Relaxed structures from a DFT study of Ti substituting for Al at the metastable form of the Σ5 (310)[001] symmetric tilt grain boundary in θ-CuAl2

They can include metastable forms and reference structures, such as a clean host or a free molecule. Learned potentials proposed many of the starting structures, and made any amorphous part.

A periodic cell (Al111Cu56Ti), relaxed in r2SCAN with the first 24 atoms held:
168
Lattice="9.5995 0 0 -2.3999 9.4891 0 0 0 26.8257" pbc="T T T"
Al 3.6 2.923 0.104
Al 8.4 2.923 0.104
Al -1.199 8.609 0.603
Al 3.6 8.609 0.603
Al 1.2 2.203 1.254
Al 6 2.203 1.254
Cu 0.021 4.552 1.333
Cu 2.38 4.552 1.333
Cu 4.82 4.552 1.333
Cu 7.179 4.552 1.333
Al 3.6 0.436 1.421
Al 8.4 0.436 1.421
Al 1.2 6.786 1.358
Al 6 6.786 1.358
Al 1.2 6.831 25.486
Al 6 6.831 25.486
Al 1.2 3.562 25.773
Al 6 3.562 25.773
Cu 0.025 1.041 26.032
Cu 2.376 1.041 26.032
Cu 4.824 1.041 26.032
Cu 7.175 1.041 26.032
Al -1.199 5.928 26.422
Al 3.6 5.928 26.422
Al 3.589 2.859 2.879
Al 8.386 2.857 2.88
Al -1.202 6.093 2.887
Al 3.596 6.088 2.894
Cu -0.005 8.311 2.974
Cu 2.395 8.305 2.976
Cu 4.794 8.309 2.973
Cu 7.195 8.307 2.981
Al 1.187 0.969 3.522
Al 5.984 0.97 3.523
Al 1.192 4.253 3.555
Al 5.988 4.26 3.559
Al 1.183 6.709 4.637
Al 5.983 6.72 4.647
Al 3.585 0.316 4.712
Al 8.383 0.322 4.706
Cu -0.02 2.588 5.065
Cu 2.381 2.581 5.065
Cu 4.774 2.588 5.065
Cu 7.176 2.585 5.066
Al 3.579 4.821 5.307
Al 8.372 4.826 5.298
Al -1.212 8.006 5.288
Al 3.584 8.006 5.283
Al 1.177 0.915 6.546
Al 5.957 0.912 6.542
Al 1.181 4.109 6.734
Al 5.962 4.116 6.741
Cu -0.028 6.353 6.905
Cu 2.369 6.364 6.899
Cu 4.768 6.373 6.909
Cu 7.165 6.371 6.911
Al 1.164 8.602 7.112
Al 5.964 8.614 7.111
Al 3.571 2.323 7.298
Al 8.366 2.354 7.276
Al -1.237 7.977 8.437
Al 3.565 7.968 8.445
Al 3.564 4.741 8.524
Al 8.354 4.738 8.506
Cu -0.049 0.696 8.728
Cu 7.168 0.696 8.729
Cu 2.381 0.666 8.763
Cu 4.744 0.658 8.761
Al 1.307 2.867 9.191
Al 5.814 2.871 9.183
Al 1.171 6.059 9.152
Al 5.953 6.114 9.171
Al 1.162 8.497 10.296
Al 5.957 8.562 10.329
Al 8.355 2.246 10.385
Cu -0.05 4.488 10.762
Cu 2.378 4.451 10.796
Cu 4.736 4.457 10.789
Cu 7.158 4.492 10.756
Al -1.244 6.801 10.813
Al 3.563 6.788 10.821
Al 1.113 0.379 10.878
Al 6.002 0.382 10.88
Ti 3.557 1.733 11.127
Al 1.125 2.7 12.114
Al 5.98 2.708 12.114
Al 1.162 6.033 12.301
Al 5.953 5.996 12.339
Cu 4.783 8.508 12.599
Cu 7.132 8.505 12.597
Cu -0.013 8.606 12.594
Cu 2.333 8.601 12.6
Al 8.353 3.624 12.983
Al 3.549 3.699 13.008
Al -1.222 6.663 13.494
Al 3.541 6.663 13.504
Al 8.364 0.924 14.008
Al 3.567 0.982 14.017
Al 1.162 7.377 14.642
Al 5.953 7.356 14.649
Cu -0.031 5.028 14.736
Cu 2.332 5.017 14.727
Cu 4.787 5.008 14.717
Cu 7.151 5.027 14.734
Al 1.116 2.805 14.836
Al 6.013 2.796 14.836
Al -1.245 9.12 14.827
Al 3.567 9.113 14.837
Al 3.566 3.464 16.289
Al 8.363 3.461 16.302
Al -1.223 6.716 16.276
Al 3.566 6.692 16.271
Cu -0.038 1.23 16.396
Cu 2.37 1.232 16.354
Cu 4.766 1.237 16.363
Cu 7.171 1.224 16.399
Al 5.965 5.279 16.947
Al 1.174 8.563 16.934
Al 5.969 8.561 16.932
Al 1.167 5.274 16.952
Al 1.178 2.818 18.041
Al 5.975 2.82 18.045
Al -1.225 9.207 18.111
Al 3.569 9.209 18.121
Cu -0.024 6.937 18.467
Cu 2.381 6.931 18.463
Cu 4.774 6.94 18.461
Cu 7.181 6.934 18.461
Al 3.577 1.51 18.673
Al 8.376 1.506 18.695
Al 3.584 4.685 18.704
Al 8.381 4.685 18.702
Al 1.19 8.603 19.946
Al 5.991 8.596 19.953
Al 1.185 5.348 20.069
Al 5.981 5.351 20.063
Cu -0.011 3.115 20.307
Cu 2.389 3.118 20.305
Cu 4.788 3.114 20.305
Cu 7.189 3.124 20.314
Al 1.195 0.881 20.54
Al 5.996 0.884 20.541
Al -1.211 7.162 20.684
Al 3.589 7.164 20.68
Al 3.593 1.529 21.881
Al 8.394 1.529 21.881
Al -1.2 4.748 21.904
Al 3.6 4.747 21.899
Cu -0.008 8.806 22.171
Cu 2.403 8.81 22.173
Cu 4.791 8.807 22.174
Cu 7.203 8.81 22.178
Al 1.202 6.557 22.466
Al 5.997 6.557 22.463
Al 1.195 3.394 22.562
Al 5.996 3.395 22.565
Al 1.201 0.963 23.757
Al 5.999 0.962 23.757
Al -1.197 7.309 23.866
Al 3.6 7.309 23.865
Al 3.602 2.717 24.243
Al 8.403 2.717 24.243
Cu -0.005 5.035 24.167
Cu 2.409 5.035 24.165
Cu 4.795 5.037 24.166
Cu 7.209 5.036 24.168
Al 1.198 9.153 24.337
Al 5.998 9.153 24.339

A periodic cell (Al111Cu56Ti), relaxed in r2SCAN with the first 24 atoms held:
168
Lattice="9.5995 0 0 -2.3999 9.4891 0 0 0 26.8257" pbc="T T T"
Al 3.6 2.923 0.104
Al 8.4 2.923 0.104
Al -1.199 8.609 0.603
Al 3.6 8.609 0.603
Al 1.2 2.203 1.254
Al 6 2.203 1.254
Cu 0.021 4.552 1.333
Cu 2.38 4.552 1.333
Cu 4.82 4.552 1.333
Cu 7.179 4.552 1.333
Al 3.6 0.436 1.421
Al 8.4 0.436 1.421
Al 1.2 6.786 1.358
Al 6 6.786 1.358
Al 1.2 6.831 25.486
Al 6 6.831 25.486
Al 1.2 3.562 25.773
Al 6 3.562 25.773
Cu 0.025 1.041 26.032
Cu 2.376 1.041 26.032
Cu 4.824 1.041 26.032
Cu 7.175 1.041 26.032
Al -1.199 5.928 26.422
Al 3.6 5.928 26.422
Al 3.592 2.86 2.875
Al 8.385 2.859 2.875
Al -1.202 6.096 2.889
Al 3.597 6.095 2.889
Cu -0.003 8.316 2.974
Cu 2.396 8.312 2.978
Cu 4.795 8.317 2.973
Cu 7.196 8.31 2.974
Al 1.188 0.973 3.522
Al 5.987 0.978 3.527
Al 1.192 4.267 3.553
Al 5.989 4.265 3.551
Al 1.188 6.719 4.637
Al 5.986 6.718 4.635
Al 3.588 0.325 4.721
Al 8.388 0.326 4.714
Cu -0.021 2.596 5.054
Cu 2.383 2.592 5.056
Cu 4.779 2.599 5.059
Cu 7.183 2.595 5.06
Al -1.22 4.843 5.3
Al 3.581 4.845 5.298
Al -1.213 8.022 5.277
Al 3.589 8.027 5.28
Al 1.172 0.932 6.545
Al 5.97 0.935 6.549
Al 1.177 4.175 6.66
Al 5.974 4.176 6.669
Cu -0.027 6.402 6.902
Cu 2.377 6.409 6.9
Cu 4.775 6.407 6.902
Cu 7.173 6.409 6.901
Al 1.17 8.637 7.145
Al 5.968 8.643 7.136
Al 3.572 2.364 7.277
Al 8.375 2.365 7.275
Al 3.577 4.775 8.499
Al 8.359 4.773 8.502
Al -1.234 7.981 8.482
Al 3.569 7.993 8.477
Cu -0.038 0.71 8.762
Cu 2.372 0.709 8.769
Cu 4.761 0.719 8.777
Cu 7.169 0.724 8.765
Al 1.168 2.957 9.043
Al 5.962 2.979 9.074
Al 1.17 6.108 9.148
Al 5.969 6.12 9.165
Al 1.167 8.54 10.332
Al 5.964 8.558 10.329
Al 8.36 2.21 10.449
Al 3.567 2.216 10.454
Cu -0.044 4.46 10.743
Cu 2.37 4.466 10.737
Cu 4.759 4.506 10.794
Cu 7.164 4.493 10.8
Al -1.233 6.784 10.848
Al 3.569 6.791 10.842
Al 1.167 0.342 10.925
Al 5.965 0.354 10.933
Al 1.158 2.667 12.056
Al 5.951 2.678 12.084
Al 1.165 5.889 12.373
Al 5.968 5.973 12.464
Cu -0.003 8.42 12.589
Cu 2.342 8.419 12.593
Cu 4.793 8.457 12.583
Cu 7.143 8.46 12.585
Al 3.546 3.549 12.997
Al 8.363 3.546 13.013
Al -1.274 6.596 13.558
Al 3.61 6.595 13.557
Al 3.578 0.867 13.964
Al 8.37 0.893 13.983
Al 1.167 7.255 14.635
Cu -0.015 4.923 14.725
Cu 2.345 4.92 14.721
Cu 4.785 4.903 14.737
Cu 7.145 4.912 14.744
Al 1.158 2.681 14.758
Al 5.979 2.67 14.779
Al -1.203 9.046 14.797
Al 3.545 9.037 14.806
Ti 5.968 7.437 14.88
Al 3.562 3.36 16.275
Al 8.37 3.352 16.265
Al -1.217 6.629 16.273
Al 3.569 6.619 16.276
Cu -0.023 1.136 16.374
Cu 2.371 1.15 16.373
Cu 4.771 1.144 16.381
Cu 7.167 1.122 16.377
Al 1.175 5.214 16.94
Al 1.172 8.493 16.906
Al 5.968 5.21 16.951
Al 5.975 8.636 17.243
Al 1.186 2.774 18.033
Al 5.967 2.766 18.037
Al -1.155 9.193 18.2
Al 3.505 9.186 18.198
Cu 2.383 6.89 18.45
Cu -0.024 6.894 18.451
Cu 4.768 6.88 18.486
Cu 7.193 6.875 18.481
Al 3.578 1.475 18.69
Al 8.376 1.492 18.699
Al 3.586 4.634 18.686
Al 8.383 4.63 18.679
Al 1.18 5.318 20.049
Al 1.19 8.545 19.969
Al 5.995 8.545 19.993
Al 5.986 5.298 20.06
Cu -0.009 3.082 20.298
Cu 2.388 3.104 20.314
Cu 4.783 3.094 20.312
Cu 7.185 3.08 20.302
Al 1.208 0.869 20.577
Al 5.977 0.866 20.58
Al -1.191 7.122 20.699
Al 3.566 7.136 20.696
Al 3.593 1.507 21.886
Al 8.394 1.512 21.895
Al 3.595 4.723 21.909
Al 8.398 4.71 21.905
Cu -0.005 8.782 22.194
Cu 2.399 8.787 22.198
Cu 4.789 8.782 22.176
Cu 7.207 8.784 22.179
Al 1.199 6.528 22.456
Al 6 6.531 22.457
Al 1.192 3.374 22.571
Al 5.995 3.375 22.567
Al 1.2 0.951 23.761
Al 6 0.952 23.761
Al -1.197 7.29 23.871
Al 3.602 7.289 23.864
Al 3.604 2.709 24.241
Al 8.403 2.71 24.244
Cu -0.004 5.027 24.169
Cu 2.408 5.026 24.171
Cu 4.794 5.029 24.169
Cu 7.207 5.025 24.165
Al 1.198 9.149 24.348
Al 5.998 9.153 24.339

A periodic cell (Al111Cu56Ti), relaxed in r2SCAN with the first 24 atoms held:
168
Lattice="9.5995 0 0 -2.3999 9.4891 0 0 0 26.8257" pbc="T T T"
Al 3.6 2.923 0.104
Al 8.4 2.923 0.104
Al -1.199 8.609 0.603
Al 3.6 8.609 0.603
Al 1.2 2.203 1.254
Al 6 2.203 1.254
Cu 0.021 4.552 1.333
Cu 2.38 4.552 1.333
Cu 4.82 4.552 1.333
Cu 7.179 4.552 1.333
Al 3.6 0.436 1.421
Al 8.4 0.436 1.421
Al 1.2 6.786 1.358
Al 6 6.786 1.358
Al 1.2 6.831 25.486
Al 6 6.831 25.486
Al 1.2 3.562 25.773
Al 6 3.562 25.773
Cu 0.025 1.041 26.032
Cu 2.376 1.041 26.032
Cu 4.824 1.041 26.032
Cu 7.175 1.041 26.032
Al -1.199 5.928 26.422
Al 3.6 5.928 26.422
Al 3.587 2.864 2.878
Al 8.384 2.865 2.875
Al -1.2 6.096 2.89
Al 3.598 6.095 2.896
Cu -0.007 8.323 2.962
Cu 2.396 8.315 2.981
Cu 4.796 8.319 2.977
Cu 7.197 8.315 2.966
Al 1.183 0.986 3.527
Al 5.985 0.99 3.521
Al 1.185 4.277 3.551
Al 5.99 4.268 3.553
Al 1.171 6.734 4.631
Al 5.997 6.725 4.632
Al 3.579 0.347 4.679
Al 8.393 0.348 4.681
Cu -0.025 2.62 5.06
Cu 2.374 2.616 5.064
Cu 4.772 2.607 5.075
Cu 7.183 2.605 5.072
Al 3.577 4.847 5.317
Al -1.223 4.86 5.318
Al -1.218 8.03 5.271
Al 3.587 8.036 5.262
Al 5.966 0.98 6.548
Al 1.166 0.959 6.555
Al 1.176 4.175 6.693
Al 5.97 4.179 6.688
Cu -0.024 6.417 6.917
Cu 2.361 6.41 6.896
Cu 4.78 6.404 6.902
Cu 7.17 6.418 6.917
Al 1.104 8.689 7.063
Al 6.034 8.687 7.059
Al 3.547 2.389 7.299
Al 8.389 2.397 7.292
Al 3.571 8.188 8.109
Al 3.561 4.756 8.545
Al 8.366 4.775 8.521
Al -1.236 8.004 8.467
Cu -0.045 0.707 8.787
Cu 2.369 0.705 8.789
Cu 4.748 0.739 8.787
Cu 7.178 0.751 8.779
Al 1.173 2.948 9.112
Al 5.953 2.976 9.103
Al 1.154 6.109 9.158
Al 5.975 6.101 9.159
Al 1.153 8.573 10.368
Al 5.97 8.571 10.361
Al 3.562 2.215 10.485
Al 8.359 2.212 10.476
Ti 3.561 7.004 10.457
Cu -0.05 4.464 10.786
Cu 2.376 4.479 10.84
Cu 7.166 4.453 10.793
Al -1.236 6.802 10.788
Cu 4.742 4.473 10.85
Al 1.161 0.364 10.968
Al 5.961 0.371 10.979
Al 1.147 6.247 12.014
Al 5.979 6.246 12.018
Al 1.14 2.686 12.098
Al 5.964 2.671 12.112
Cu 2.364 8.409 12.663
Cu 4.765 8.415 12.655
Cu -0.023 8.456 12.653
Cu 7.147 8.46 12.655
Al 3.564 6.182 13.039
Al 3.556 3.331 13.133
Al 8.353 3.485 13.061
Al -1.239 6.473 13.452
Al 3.588 0.738 14.106
Al 8.346 0.808 14.054
Al 1.229 7.143 14.593
Al 5.891 7.149 14.591
Cu 2.361 4.883 14.732
Cu 4.764 4.883 14.735
Al 1.162 2.653 14.801
Al 5.97 2.655 14.811
Cu -0.025 4.877 14.769
Cu 7.147 4.884 14.774
Al -1.245 8.976 14.858
Al 3.576 8.958 14.858
Al 3.571 6.564 16.244
Al 3.564 3.343 16.32
Al 8.368 3.34 16.333
Al -1.227 6.579 16.271
Cu -0.031 1.117 16.392
Cu 2.37 1.108 16.402
Cu 4.772 1.119 16.419
Cu 7.169 1.118 16.403
Al 1.179 8.432 16.872
Al 5.968 8.435 16.87
Al 1.181 5.178 16.955
Al 5.955 5.181 16.958
Al 1.179 2.723 18.047
Al 5.978 2.728 18.049
Al -1.226 9.105 18.119
Al 3.576 9.106 18.125
Cu -0.019 6.857 18.46
Cu 2.383 6.851 18.461
Cu 4.776 6.859 18.463
Cu 7.179 6.854 18.455
Al 3.577 1.416 18.703
Al 8.378 1.422 18.696
Al 3.585 4.615 18.709
Al 8.386 4.616 18.714
Al 1.193 8.513 19.96
Al 5.991 8.518 19.956
Al 1.186 5.283 20.074
Al 5.985 5.286 20.074
Cu -0.008 3.049 20.311
Cu 2.392 3.056 20.314
Cu 4.792 3.052 20.312
Cu 7.189 3.057 20.317
Al 1.198 0.818 20.537
Al 5.998 0.819 20.541
Al -1.213 7.114 20.681
Al 3.59 7.111 20.686
Al 3.595 1.477 21.886
Al 8.398 1.479 21.888
Al 3.599 4.702 21.902
Al 8.4 4.703 21.898
Cu -0.008 8.761 22.181
Cu 2.405 8.765 22.187
Cu 4.792 8.763 22.182
Cu 7.205 8.766 22.182
Al 1.202 6.514 22.457
Al 6.001 6.52 22.458
Al 1.197 3.367 22.568
Al 5.997 3.367 22.568
Al 1.2 0.936 23.756
Al 6 0.934 23.759
Al -1.198 7.279 23.869
Al 3.606 7.276 23.869
Al 3.602 2.7 24.24
Al 8.403 2.7 24.24
Cu -0.005 5.019 24.169
Cu 2.409 5.017 24.17
Cu 4.797 5.016 24.169
Cu 7.21 5.017 24.167
Al 1.197 9.149 24.343
Al 5.999 9.147 24.342

A periodic cell (Al111Cu56Ti), relaxed in r2SCAN with the first 24 atoms held:
168
Lattice="9.5995 0 0 -2.3999 9.4891 0 0 0 26.8257" pbc="T T T"
Al 3.6 2.923 0.104
Al 8.4 2.923 0.104
Al -1.199 8.609 0.603
Al 3.6 8.609 0.603
Al 1.2 2.203 1.254
Al 6 2.203 1.254
Cu 0.021 4.552 1.333
Cu 2.38 4.552 1.333
Cu 4.82 4.552 1.333
Cu 7.179 4.552 1.333
Al 3.6 0.436 1.421
Al 8.4 0.436 1.421
Al 1.2 6.786 1.358
Al 6 6.786 1.358
Al 1.2 6.831 25.486
Al 6 6.831 25.486
Al 1.2 3.562 25.773
Al 6 3.562 25.773
Cu 0.025 1.041 26.032
Cu 2.376 1.041 26.032
Cu 4.824 1.041 26.032
Cu 7.175 1.041 26.032
Al -1.199 5.928 26.422
Al 3.6 5.928 26.422
Al 3.589 2.85 2.868
Al 8.389 2.851 2.872
Al -1.205 6.079 2.898
Al 3.597 6.083 2.894
Cu -0.006 8.3 2.974
Cu 2.393 8.298 2.974
Cu 4.796 8.299 2.977
Cu 7.194 8.292 2.987
Al 1.185 0.954 3.513
Al 5.987 0.952 3.511
Al 1.19 4.242 3.548
Al 5.99 4.246 3.556
Al 1.182 6.692 4.628
Al 3.589 0.298 4.711
Al 8.384 0.295 4.72
Al 5.986 6.694 4.655
Cu 2.384 2.559 5.048
Cu 4.776 2.562 5.048
Cu -0.021 2.56 5.053
Cu 7.182 2.555 5.055
Al 3.584 4.809 5.296
Al 8.374 4.81 5.299
Al -1.216 7.99 5.289
Al 3.588 7.983 5.277
Al 1.164 0.889 6.546
Al 5.974 0.881 6.54
Al 1.175 4.133 6.654
Al 5.975 4.128 6.659
Cu -0.026 6.361 6.889
Cu 2.369 6.367 6.876
Cu 4.775 6.356 6.931
Cu 7.17 6.36 6.938
Al 1.164 8.587 7.13
Al 5.971 8.582 7.131
Al 3.565 2.296 7.261
Al 8.376 2.265 7.269
Al 3.536 4.718 8.443
Al 8.385 4.694 8.445
Al -1.202 7.929 8.504
Al 3.533 7.913 8.493
Cu 4.753 0.638 8.74
Cu -0.047 0.625 8.784
Cu 7.174 0.594 8.77
Cu 2.371 0.668 8.752
Al 5.972 2.829 9.018
Al 1.154 2.874 9.049
Al 5.968 6.048 9.202
Al 1.16 6.097 9.155
Al 1.16 8.514 10.372
Al 5.965 8.483 10.426
Al 3.55 2.116 10.485
Al 8.363 2.105 10.495
Cu 7.177 4.341 10.637
Cu 4.733 4.356 10.63
Cu -0.043 4.417 10.703
Cu 2.353 4.422 10.696
Al 1.18 0.405 10.929
Al 5.944 0.394 10.921
Al -1.251 6.72 10.852
Al 3.569 6.72 10.857
Al 1.155 2.712 12.149
Al 5.939 2.732 12.108
Ti 5.964 6.015 12.226
Al 1.162 5.865 12.376
Cu -0.007 8.588 12.647
Cu 2.335 8.567 12.642
Cu 4.784 8.611 12.661
Cu 7.142 8.625 12.665
Al 3.599 3.828 12.911
Al 8.298 3.807 12.919
Al -1.265 6.675 13.485
Al 3.592 6.671 13.494
Al 3.583 1.062 13.997
Al 8.353 1.081 14.008
Al 1.161 7.37 14.617
Al 5.962 7.365 14.605
Cu -0.016 5.036 14.742
Cu 4.787 5.033 14.75
Al 1.168 2.8 14.812
Al 5.972 2.801 14.793
Cu 2.342 5.037 14.75
Cu 7.14 5.045 14.753
Al -1.243 9.175 14.837
Al 3.574 9.169 14.838
Al 3.571 3.481 16.296
Al 8.36 3.495 16.303
Al -1.231 6.718 16.283
Al 3.578 6.721 16.281
Cu -0.035 1.277 16.414
Cu 2.375 1.255 16.39
Cu 4.771 1.257 16.393
Cu 7.172 1.272 16.417
Al 1.175 8.577 16.899
Al 5.974 8.579 16.893
Al 1.168 5.306 16.963
Al 5.97 5.307 16.969
Al 1.183 2.85 18.054
Al 5.978 2.853 18.059
Al -1.233 9.238 18.117
Al 3.58 9.236 18.119
Cu -0.023 6.974 18.463
Cu 2.385 6.966 18.459
Cu 4.779 6.976 18.474
Cu 7.18 6.974 18.474
Al 3.58 1.527 18.69
Al 8.378 1.54 18.701
Al 3.588 4.712 18.708
Al 8.383 4.72 18.716
Al 1.194 8.622 19.955
Al 5.994 8.626 19.964
Al 1.189 5.375 20.059
Al 5.983 5.378 20.072
Cu -0.008 3.144 20.318
Cu 2.392 3.142 20.314
Cu 4.793 3.136 20.315
Cu 7.192 3.15 20.326
Al 1.199 0.904 20.553
Al 6 0.905 20.554
Al -1.206 7.181 20.687
Al 3.588 7.179 20.686
Al 3.598 1.544 21.885
Al 8.396 1.543 21.883
Al -1.2 4.77 21.912
Al 3.602 4.767 21.906
Cu -0.006 8.821 22.178
Cu 2.406 8.823 22.18
Cu 4.794 8.819 22.182
Cu 7.206 8.825 22.185
Al 1.201 6.57 22.464
Al 5.999 6.571 22.474
Al 1.197 3.405 22.57
Al 5.997 3.407 22.573
Al 1.201 0.973 23.762
Al 6.002 0.972 23.762
Al -1.197 7.316 23.866
Al 3.6 7.317 23.868
Al 3.602 2.726 24.246
Al 8.403 2.723 24.245
Cu -0.004 5.043 24.171
Cu 2.409 5.043 24.168
Cu 4.794 5.045 24.172
Cu 7.21 5.042 24.174
Al 1.201 9.157 24.341
Al 6 9.158 24.344

A periodic cell (Al111Cu56Ti), relaxed in r2SCAN with the first 24 atoms held:
168
Lattice="9.5995 0 0 -2.3999 9.4891 0 0 0 26.8257" pbc="T T T"
Al 3.6 2.923 0.104
Al 8.4 2.923 0.104
Al -1.199 8.609 0.603
Al 3.6 8.609 0.603
Al 1.2 2.203 1.254
Al 6 2.203 1.254
Cu 0.021 4.552 1.333
Cu 2.38 4.552 1.333
Cu 4.82 4.552 1.333
Cu 7.179 4.552 1.333
Al 3.6 0.436 1.421
Al 8.4 0.436 1.421
Al 1.2 6.786 1.358
Al 6 6.786 1.358
Al 1.2 6.831 25.486
Al 6 6.831 25.486
Al 1.2 3.562 25.773
Al 6 3.562 25.773
Cu 0.025 1.041 26.032
Cu 2.376 1.041 26.032
Cu 4.824 1.041 26.032
Cu 7.175 1.041 26.032
Al -1.199 5.928 26.422
Al 3.6 5.928 26.422
Al 3.589 2.858 2.87
Al 8.39 2.862 2.872
Al -1.203 6.09 2.893
Al 3.595 6.093 2.886
Cu -0.004 8.311 2.974
Cu 2.394 8.308 2.975
Cu 4.796 8.311 2.972
Cu 7.194 8.307 2.977
Al 1.19 0.966 3.518
Al 5.987 0.966 3.52
Al 1.192 4.26 3.548
Al 5.99 4.259 3.55
Al 1.186 6.711 4.63
Al 5.985 6.712 4.636
Al 3.587 0.318 4.717
Al 8.388 0.32 4.71
Cu 2.385 2.584 5.05
Cu -0.018 2.587 5.05
Cu 4.78 2.585 5.051
Cu 7.183 2.581 5.052
Al -1.219 4.832 5.299
Al 3.582 4.835 5.292
Al -1.212 8.017 5.28
Al 3.586 8.018 5.276
Al 1.179 0.923 6.545
Al 5.969 0.921 6.55
Al 1.176 4.169 6.646
Al 5.977 4.163 6.65
Cu -0.024 6.394 6.901
Cu 2.372 6.404 6.888
Cu 4.775 6.394 6.894
Cu 7.172 6.393 6.902
Al 1.171 8.635 7.137
Al 5.971 8.623 7.12
Al 3.574 2.344 7.274
Al 8.374 2.336 7.267
Al 8.364 4.75 8.471
Al 3.566 4.762 8.464
Al -1.228 7.976 8.468
Al 3.567 7.971 8.471
Cu -0.043 0.68 8.749
Cu 2.379 0.707 8.784
Cu 4.758 0.7 8.79
Cu 7.18 0.677 8.756
Al 1.172 2.928 9.027
Al 5.963 2.927 9.03
Al 1.174 6.088 9.149
Al 5.965 6.095 9.156
Al 1.168 8.507 10.338
Al 5.969 8.51 10.345
Al 8.361 2.169 10.468
Al 3.561 2.121 10.589
Cu -0.046 4.436 10.716
Cu 2.371 4.437 10.703
Cu 4.749 4.435 10.696
Cu 7.173 4.438 10.723
Al -1.236 6.742 10.825
Al 3.58 6.734 10.841
Al 1.154 0.296 10.903
Al 5.983 0.276 10.914
Al 1.158 2.632 12.049
Al 5.944 2.611 12.041
Al 5.917 5.431 12.613
Al 1.192 5.556 12.562
Cu -0.016 8.393 12.588
Cu 2.346 8.368 12.599
Cu 4.786 8.424 12.621
Cu 7.146 8.493 12.629
Al 8.352 3.601 13.007
Ti 3.551 3.478 13.114
Al -1.265 6.54 13.492
Al 3.575 6.491 13.496
Al 3.575 0.852 13.944
Al 8.352 0.913 13.993
Al 1.159 7.321 14.637
Al 5.956 7.318 14.627
Al 1.207 2.726 14.723
Al 5.917 2.725 14.717
Cu -0.031 4.956 14.8
Cu 7.153 4.954 14.828
Al -1.224 9.05 14.817
Al 3.549 9.043 14.812
Cu 2.323 5.002 14.863
Cu 4.789 4.994 14.886
Cu -0.027 1.192 16.35
Cu 7.157 1.191 16.35
Al 3.554 3.368 16.284
Al 8.368 3.388 16.312
Al -1.225 6.682 16.3
Al 3.562 6.7 16.318
Cu 2.365 1.156 16.396
Cu 4.771 1.165 16.402
Al 1.171 8.511 16.939
Al 5.972 8.525 16.927
Al 1.155 5.257 17.02
Al 5.978 5.264 17.029
Al 1.181 2.763 18.043
Al 5.971 2.768 18.05
Al -1.236 9.175 18.133
Al 3.578 9.18 18.137
Cu -0.025 6.911 18.493
Cu 2.379 6.912 18.507
Cu 4.772 6.929 18.503
Cu 7.179 6.916 18.485
Al 3.579 1.471 18.69
Al 8.371 1.486 18.669
Al 3.582 4.657 18.694
Al 8.38 4.656 18.708
Al 1.187 8.578 19.973
Al 5.993 8.593 19.961
Al 1.18 5.321 20.091
Al 5.979 5.332 20.087
Cu -0.012 3.088 20.311
Cu 2.387 3.097 20.307
Cu 4.787 3.098 20.307
Cu 7.189 3.1 20.318
Al 1.193 0.858 20.546
Al 5.995 0.869 20.551
Al -1.216 7.14 20.704
Al 3.59 7.146 20.713
Al 3.591 1.514 21.882
Al 8.395 1.516 21.891
Al 3.6 4.723 21.909
Al 8.4 4.726 21.911
Cu -0.01 8.793 22.189
Cu 2.405 8.801 22.19
Cu 4.792 8.798 22.186
Cu 7.202 8.797 22.189
Al 1.196 6.55 22.476
Al 6.001 6.551 22.477
Al 1.196 3.385 22.566
Al 5.997 3.385 22.569
Al 1.201 0.958 23.761
Al 5.999 0.96 23.763
Al -1.199 7.3 23.88
Al 3.601 7.299 23.872
Al 3.603 2.713 24.243
Al 8.401 2.714 24.247
Cu -0.004 5.03 24.172
Cu 2.409 5.028 24.169
Cu 4.794 5.032 24.173
Cu 7.209 5.03 24.173
Al 1.2 9.153 24.346
Al 5.997 9.156 24.344
